Relaxed structures: LaSi on amorphous ZrO2

The learned potential PET-MAD made the oxide and the electrode by melting and quenching. DFT then relaxed the atoms toward forces of 0.1 eV/Å.

A periodic stack of oxide and electrode (La24O84Si24Zr42), relaxed in r2SCAN:
174
Lattice="10.5 0 0 0 10.5 0 0 0 27.1273" pbc="T T T"
Zr 8.202 1.855 0.206
Zr 4.288 10.489 0.166
O 6.546 0.4 0.633
Zr 3.866 3.391 0.6
O 0.526 5.314 0.767
O 6.112 6.486 0.934
O 7.658 3.79 1.029
O 2.021 2.745 1.153
Zr 9.835 6.722 1.222
O 5.026 8.823 1.196
O 8.183 8.345 1.298
O 2.522 10.198 1.266
O 9.987 2.766 1.38
O 4.511 1.618 1.565
O 2.61 7.361 1.603
O 0.153 0.065 1.84
O 3.957 4.826 1.993
Zr 4.474 7.035 2.183
O 8.201 1.303 2.317
Zr 8.843 9.758 2.539
Zr 6.149 1.02 2.669
Zr 1.082 1.817 2.667
O 10.387 8.073 2.722
Zr 1.931 8.82 2.747
Zr 8.635 3.573 2.971
O 9.103 5.665 2.98
O 6.937 9.777 3.416
O 6.553 2.904 3.451
O 3.649 8.352 3.732
O 2.683 2.602 3.769
O 5.261 6.012 3.834
O 1.751 0.204 3.966
O 10.293 2.635 3.984
Zr 3.57 4.543 4.048
O 1.773 5.234 4.141
Zr 9.57 7.202 4.527
O 9.227 9.562 4.559
O 5.27 0.813 4.654
O 1.208 7.985 4.918
O 8.317 3.712 5.058
Zr 3.414 1.286 5.158
O 7.681 7.483 5.35
Zr 6.483 2.798 5.503
O 4.362 3.192 5.509
Zr 7.061 9.659 5.549
Zr 5.905 6.479 5.717
Zr 0.465 9.908 5.663
O 3.722 5.9 5.808
Zr 3.201 8.206 5.877
O 7.57 1.165 6.017
Zr 1.41 5.955 5.996
O 5.355 8.538 6.043
Zr 9.992 2.962 6.112
O 2.607 10.227 6.248
O 9.874 6.102 6.274
O 6.264 4.612 6.592
O 0.017 1.087 6.723
O 1.177 3.893 6.744
O 7.6 9.372 7.524
La 3.866 4.261 7.731
O 9.037 3.261 7.894
La 9.243 7.677 8.01
Si 2.317 7.311 8.345
La 8.082 1.041 8.542
Si 4.757 1.217 8.559
La 5.478 8.582 8.631
La 1.882 10.431 8.564
La 7.191 4.89 8.811
La 0.573 4.014 9.179
Si 3.967 6.327 9.927
Si 3.124 2.221 10.217
Si 5.474 2.896 10.2
Si 9.89 9.703 10.251
Si 9.366 5.713 10.833
La 1.359 7.389 11.299
Si 8.29 0.471 11.586
Si 4.779 7.762 11.637
La 5.199 0.331 11.802
La 0.69 1.188 12.039
La 8.06 8.098 12.019
La 7.873 3.385 12.12
Si 0.417 4.407 12.217
La 3.664 4.496 12.191
Si 0.191 8.977 13.835
Si 10.202 3.001 14.156
La 3.149 8.519 14.199
Si 5.278 0.288 14.865
La 8.463 0.432 14.909
La 0.22 5.871 15.019
Si 8.153 3.574 15.111
Si 3.428 5.65 15.075
La 5.972 7.409 15.32
La 1.981 1.25 15.473
Si 0.765 8.811 16.16
La 5.395 3.458 16.259
Si 8.044 5.487 16.538
Si 2.364 4.211 16.649
Si 4.145 9.848 16.788
Si 6.155 0.693 17.174
Si 0.019 0.141 17.504
La 2.987 7.061 17.786
Si 6.207 6.011 17.962
Si 8.245 10.385 18.076
La 8.929 2.841 18.249
La 9.256 7.54 18.332
La 2.431 1.958 19.239
La 5.909 8.933 19.209
Si 6.123 4.05 19.272
O 0.354 3.26 19.828
O 2.276 6.726 20.042
O 2.807 4.017 20.186
O 9.952 6.276 20.291
O 7.881 8.197 20.386
O 3.903 9.074 20.579
O 8.552 1.923 20.652
Zr 1.086 5.073 20.686
O 1.142 0.785 20.986
Zr 8.398 10.28 21.09
O 3.877 1.862 21.207
O 6.326 10.395 21.196
Zr 7.276 3.416 21.485
Zr 3.422 7.304 21.592
Zr 10.346 2.269 21.662
Zr 4.01 3.921 21.78
Zr 8.786 7.058 21.768
O 9.857 8.854 21.821
Zr 4.459 0.092 21.909
O 4.917 5.904 21.913
O 10.484 4.268 22.267
O 7.83 5.199 22.273
O 2.405 5.385 22.379
Zr 0.863 10.019 22.55
O 2.05 8.218 22.723
O 5.776 3.447 22.879
O 7.119 7.674 23.036
O 4.708 8.679 23.085
O 8.712 2.645 23.152
O 7.989 10.465 23.242
O 2.813 10.497 23.371
O 0.69 1.603 23.516
O 5.371 0.777 23.676
Zr 6.111 6.073 23.651
O 9.54 6.571 23.744
O 3.338 3.289 23.787
Zr 9.263 4.445 24.041
Zr 6.481 9.421 24.05
O 4.05 6.508 24.363
Zr 9.251 1.03 24.463
Zr 3.16 8.471 24.531
Zr 2.535 1.575 24.611
Zr 2.38 5.319 24.551
O 0.054 9.708 24.567
Zr 5.716 2.536 24.747
O 7.235 4.588 24.741
O 0.531 4.609 24.979
O 1.638 7.186 25.065
Zr 9.8 7.866 25.258
O 7.287 1.579 25.422
O 7.969 8.869 25.474
O 6.293 6.829 25.566
O 5.222 9.314 25.741
O 9.311 3.046 25.828
O 2.662 9.934 25.906
O 4.152 1.698 25.996
O 1.213 1.63 26.092
O 2.672 4.222 26.276
O 5.45 3.847 26.428
O 9.428 0.467 26.606
O 8.78 6.354 26.587
Zr 6.989 5.172 26.766
Zr 0.629 3.614 26.893
Zr 0.852 10.247 26.977
O 0.152 8.313 27.081
Zr 6.637 8.288 27.067

A periodic stack of oxide and electrode (La24O84Si24Zr42), relaxed in r2SCAN:
174
Lattice="10.5 0 0 0 10.5 0 0 0 26.7326" pbc="T T T"
Zr 3.99 8.413 0.048
O 4.249 3.26 0.126
O 4.926 10.192 0.067
O 9.427 3.873 0.198
Zr 2.679 5.358 0.295
Zr 7.989 2.411 0.363
O 0.768 0.924 0.494
Zr 6.793 6.186 0.499
Zr 2.305 2.247 0.75
O 4.726 6.37 0.729
O 7.156 8.28 0.719
O 8.588 0.544 0.843
O 6.122 1.711 0.906
O 6.845 4.21 1.218
O 8.649 6.379 1.522
O 2.512 7.042 1.543
O 9.7 8.967 1.696
O 2.834 4.026 1.949
O 3.741 1.288 2.002
Zr 5.063 3.406 2.047
Zr 5.477 0.112 2.066
O 4.474 8.791 2.121
Zr 10.146 0.571 2.226
Zr 9.295 4.633 2.176
O 8.923 2.515 2.357
O 1.281 1.971 2.745
Zr 0.904 7.794 2.729
O 6.467 6.783 2.815
Zr 8.087 8.095 2.813
O 0.531 5.154 2.936
O 1.328 9.792 2.853
Zr 4.229 6.934 2.959
O 6.994 9.831 3.17
O 6.051 2.168 3.39
O 4.888 4.954 3.381
Zr 2.622 0.611 3.743
O 8.05 4.452 3.81
Zr 1.804 3.837 3.948
O 2.438 7.515 4.028
O 9.83 7.566 3.96
O 9.438 0.802 4.158
Zr 8.005 2.349 4.317
O 3.406 2.513 4.335
O 4.497 10.479 4.399
Zr 6.594 5.76 4.705
O 7.482 7.949 4.872
O 4.867 7.186 4.972
O 0.762 2.874 5.341
Zr 6.188 9.503 5.255
Zr 5.094 2.212 5.413
O 2.363 5.057 5.412
O 1.731 0.265 5.536
O 6.755 0.968 5.523
O 6.23 3.842 5.664
Zr 2.881 6.97 6.043
Zr 10.342 0.981 6.106
O 8.07 5.891 6.122
O 8.831 2.511 6.184
Zr 9.295 7.602 6.176
O 9.252 9.66 6.424
O 0.764 7.211 6.529
O 4.135 1.713 7.1
O 3.202 8.661 7.128
O 6.19 9.364 7.202
Zr 2.877 0.152 7.295
La 1.122 4.158 7.314
La 7.804 4.099 7.609
Si 3.544 5.597 8.395
La 8.128 10.298 8.454
Si 0.706 1.074 8.72
La 1.241 7.874 8.9
Si 8.539 7.371 9.014
La 5.154 8.214 9
La 3.969 2.802 9.411
Si 9.811 5.432 9.515
Si 6.816 2.338 9.854
Si 3.131 10.361 9.943
Si 3.938 5.951 10.702
Si 0.984 0.136 11.028
La 6.931 5.408 11.15
La 9.498 2.354 11.331
La 1.339 4.854 11.631
La 5.301 0.947 12.05
La 9.372 8.291 12.079
Si 6.397 8.661 12.235
La 3.053 8.521 12.349
Si 2.076 1.754 12.8
Si 9.238 5.262 13.155
Si 7.298 3.597 13.66
Si 0.431 0.019 13.77
Si 5.372 9.185 14.314
La 4.179 4.185 14.408
La 7.509 0.784 14.765
La 10.412 2.999 14.821
La 7.121 6.738 14.855
Si 3.939 7.312 14.947
La 0.893 6.718 15.011
Si 9.251 8.857 15.466
La 3.126 0.131 15.741
Si 6.825 3.869 16.026
Si 10.454 0.276 16.243
Si 1.971 4.177 16.654
Si 8.85 4.967 16.764
Si 5.702 2.001 17.093
Si 9.143 7.282 17.194
La 4.015 6.317 17.818
La 7.101 9.656 17.797
Si 0.572 5.787 17.932
La 9.784 2.687 18.401
Si 3.894 9.356 18.518
La 0.934 8.799 18.564
La 3.075 2.525 19.129
O 8.266 0.749 19.459
Zr 6.605 2.042 19.707
O 3.054 4.968 19.722
O 5.609 6.337 19.838
La 8.088 6.282 19.773
O 8.023 3.546 20.015
O 7.27 8.731 19.972
O 0.906 2.76 20.173
O 5.098 3.213 20.584
Zr 1.285 5.82 20.571
Zr 5.279 8.354 20.632
O 1.459 7.758 20.716
O 0.295 10.155 20.735
O 5.705 0.66 20.854
Zr 8.774 9.94 21.013
Zr 4.467 5.181 21.137
O 9.941 5.281 21.232
O 2.881 0.879 21.296
O 9.036 7.96 21.729
Zr 2.043 9.434 21.795
Zr 8.83 3.746 21.894
Zr 1.201 1.976 22.012
O 9.507 1.803 22.129
O 3.043 3.15 22.139
Zr 4.665 1.768 22.228
O 4.065 9.048 22.186
O 7.419 5.3 22.347
O 2.626 5.724 22.262
O 6.835 2.623 22.6
O 6.293 7.847 22.597
O 7.802 10.322 22.748
O 4.835 5.307 23.234
Zr 8.241 6.994 23.231
O 1.325 0.292 23.307
Zr 3.961 7.259 23.295
O 0.863 3.466 23.44
O 1.998 8.1 23.41
O 5.066 0.576 23.875
Zr 8.247 1.486 23.911
Zr 2.747 4.343 23.862
Zr 6.242 9.381 23.94
O 8.7 3.679 23.979
Zr 6.421 4.191 23.995
O 4.571 3.048 24.214
O 9.838 6.271 24.295
O 7.78 8.234 24.759
Zr 1.056 7.265 25.022
O 4.885 8.209 24.96
O 9.815 1.282 25.095
Zr 10.411 4.427 25.092
O 3.077 6.169 25.148
Zr 1.105 0.113 25.333
O 7.273 0.144 25.32
O 6.902 2.617 25.344
O 6.962 5.628 25.334
O 10.286 8.97 25.44
Zr 4.981 1.586 25.743
O 2.889 1.178 25.793
O 1.796 3.708 26.012
O 2.219 8.9 26.101
Zr 8.519 9.34 26.375
O 0.779 5.991 26.612

A periodic stack of oxide and electrode (La24O84Si24Zr42), relaxed in r2SCAN:
174
Lattice="10.5 0 0 0 10.5 0 0 0 27.4103" pbc="T T T"
O 4.806 2.629 0.017
Zr 7.357 5.823 0.389
Zr 3.986 7.491 0.392
Zr 9.319 9.102 0.368
O 5.255 9.129 0.46
O 2.937 0.551 0.69
O 8.881 2.255 0.691
Zr 10.2 4.007 0.66
O 1.474 2.774 0.858
Zr 6.783 2.453 1.005
O 1.177 5.327 1.017
O 2.22 8.302 1.012
O 0.316 0.037 1.165
O 5.572 6.488 1.236
O 7.773 7.848 1.161
O 5.691 0.882 1.666
O 6.628 4.36 1.782
O 10.243 7.947 1.79
O 3.576 4.013 1.889
O 8.888 5.428 1.886
O 8.31 10.219 1.949
Zr 6.393 9.524 2.201
Zr 2.145 9.971 2.226
Zr 1.364 6.737 2.379
O 3.529 6.912 2.542
Zr 9.688 1.245 2.57
O 10.18 3.31 2.722
Zr 4.897 5.237 2.755
Zr 1.99 3.165 3.034
O 7.768 2.141 3.072
Zr 8.675 7.31 3.063
O 4.025 9.711 3.211
O 1.257 1.099 3.281
Zr 8.099 4.186 3.429
O 6.639 8.068 3.611
O 2.102 5.073 3.807
O 1.685 8.553 3.799
O 10.497 6.481 3.882
O 6.004 3.983 4.024
O 3.584 2.339 4.056
O 6.419 0.089 4.189
O 8.021 5.902 4.465
Zr 3.715 7.787 4.491
Zr 4.398 0.675 4.744
O 9.557 0.973 4.651
O 4.621 5.987 4.696
O 9.007 8.596 4.686
O 1.099 3.164 5.135
Zr 7.574 1.55 5.154
Zr 0.326 7.922 5.377
O 8.302 3.489 5.475
Zr 7.023 8.845 5.558
O 2.618 0.206 5.676
Zr 0.858 1.298 5.688
Zr 5.006 4.006 5.782
Zr 1.617 5.052 5.798
O 2.327 7.114 5.842
O 4.865 8.919 5.754
O 5.6 1.978 5.897
O 7.721 0.027 6.512
Zr 8.256 5.353 6.519
O 10.328 6.079 6.53
O 3.223 4.345 6.632
O 7.507 7.358 6.802
O 6.233 4.998 6.886
O 0.46 8.799 7.134
La 2.715 9.456 7.722
Si 0.771 1.518 8.363
La 5.796 6.82 8.491
La 8.253 0.463 8.756
La 10.238 7.33 8.952
Si 8.252 5.099 9.271
Si 5.297 9.834 9.407
La 3.595 2.073 9.901
Si 7 3.189 9.893
Si 2.046 5.567 10.063
Si 0.864 10.32 10.074
La 10.192 3.408 10.792
Si 7.008 8.843 10.776
Si 4.279 5.649 11.002
La 3.281 8.522 11.437
Si 5.425 3.736 11.729
Si 0.824 6.71 11.846
La 6.625 1.117 11.991
La 7.286 6.023 11.964
Si 1.446 1.008 12.124
La 9.604 9.2 12.46
La 2.402 3.984 12.926
Si 3.678 0.836 13.135
Si 9.954 1.635 13.428
Si 4.449 6.291 13.383
Si 9.989 5.894 13.546
La 5.385 9.027 14.363
La 5.4 3.65 14.954
La 1.97 6.824 15.161
La 1.613 0.453 15.278
La 10.124 3.748 15.681
La 8.378 7.149 15.783
La 7.78 0.999 15.964
Si 2.681 3.835 16.113
Si 9.68 9.552 16.942
Si 7.4 4.5 17.043
Si 3.642 8.89 16.962
Si 6.035 8.777 17.25
Si 0 6.172 17.679
Si 10.398 1.11 17.856
Si 1.73 4.659 18.137
La 4.67 5.846 18.123
Si 6.088 2.932 18.152
La 3.203 1.855 18.354
La 1.349 8.628 18.824
La 7.45 0.284 19.12
La 8.028 7.266 19.312
La 9.396 3.647 19.404
O 5.294 0.007 20.585
O 3.193 2.529 20.696
O 8.068 5.298 20.705
O 4.193 5.442 20.698
Zr 2.365 4.352 20.925
O 2.36 7.59 20.859
O 0.51 9.634 20.862
O 6.039 7.339 21.033
O 0.375 4.719 21.238
O 8.19 0.062 21.483
O 9.033 2.464 21.486
Zr 6.152 5.099 21.577
Zr 4.492 1.331 21.805
Zr 4.105 7.288 21.855
Zr 6.554 9.292 21.927
Zr 10.229 0.685 21.953
O 5.88 3.088 21.998
Zr 0.829 8.103 22.148
Zr 9.396 5.594 22.312
Zr 7.522 1.918 22.686
O 3.21 0.27 22.86
O 0.894 2.022 22.868
O 6.038 0.604 22.981
O 2.514 4.533 23.124
O 7.472 5.331 23.198
O 4.941 5.886 23.247
O 4.973 8.606 23.225
O 0.321 9.711 23.369
O 2.476 7.549 23.539
O 9.997 7.223 23.696
O 7.575 8.633 23.651
O 8.832 0.797 23.98
O 10.118 4.636 24.032
Zr 1.244 3.373 24.223
Zr 3.221 9.456 24.333
O 7.519 2.933 24.433
Zr 9.298 9.234 24.633
Zr 3.463 5.878 24.728
Zr 6.468 4.641 24.909
O 4.551 4.228 25.237
Zr 6.168 8.455 25.166
Zr 10.473 6.168 25.412
O 4.916 10.168 25.368
O 1.681 5.143 25.575
O 4.108 7.749 25.624
O 2.045 10.179 25.721
Zr 8.544 1.838 25.846
O 2.42 2.444 25.753
O 6.617 6.506 25.886
O 10.39 2.799 26.083
O 10.214 8.074 26.168
O 7.772 9.117 26.168
O 9.805 0.172 26.266
O 6.862 1.196 26.745
Zr 1.19 1.077 26.822
O 7.155 3.98 26.755
O 9.291 5.443 26.788
O 3.594 5.726 26.992
Zr 4.781 0.594 27.158
Zr 3.197 3.774 27.201
